Relaxed crystal structures

Rb6Si10O23 (Amm2), relaxed in r2SCAN:
{"group": "Amm2", "cell": {"a": 8.06, "b": 16.308, "c": 9.344}, "sites": [["Rb", "2a", 0, 0, 0], ["Rb", "2b", 0.5, 0, 0.0076], ["Rb", "4d", 0, 0.1215, 0.6356], ["Rb", "4e", 0.5, 0.1189, 0.6487], ["Si", "4c", 0.1997, 0, 0.3559], ["Si", "8f", 0.1906, 0.1955, 0.9734], ["Si", "8f", 0.3119, 0.1731, 0.2745], ["O", "2a", 0, 0, 0.3256], ["O", "4c", 0.2481, 0, 0.5184], ["O", "4d", 0, 0.1872, 0.0346], ["O", "4e", 0.5, 0.1854, 0.3337], ["O", "8f", 0.1906, 0.2147, 0.3906], ["O", "8f", 0.2493, 0.1208, 0.881], ["O", "8f", 0.2705, 0.077, 0.2582], ["O", "8f", 0.2999, 0.2159, 0.1191]]}

K6Si10O23 (Amm2), relaxed in r2SCAN:
{"group": "Amm2", "cell": {"a": 7.937, "b": 16.113, "c": 9.193}, "sites": [["K", "2a", 0, 0, -0.015], ["K", "2b", 0.5, 0, 0], ["K", "4d", 0, 0.1188, 0.6267], ["K", "4e", 0.5, 0.1189, 0.6479], ["Si", "4c", 0.2004, 0, 0.3496], ["Si", "8f", 0.1911, 0.1928, 0.9659], ["Si", "8f", 0.3126, 0.1751, 0.2699], ["O", "2a", 0, 0, 0.3085], ["O", "4c", 0.2392, 0, 0.5171], ["O", "4d", 0, 0.1802, 0.0316], ["O", "4e", 0.5, 0.1908, 0.3361], ["O", "8f", 0.182, 0.2164, 0.3823], ["O", "8f", 0.2527, 0.118, 0.8703], ["O", "8f", 0.2786, 0.0773, 0.2534], ["O", "8f", 0.3049, 0.2166, 0.1105]]}
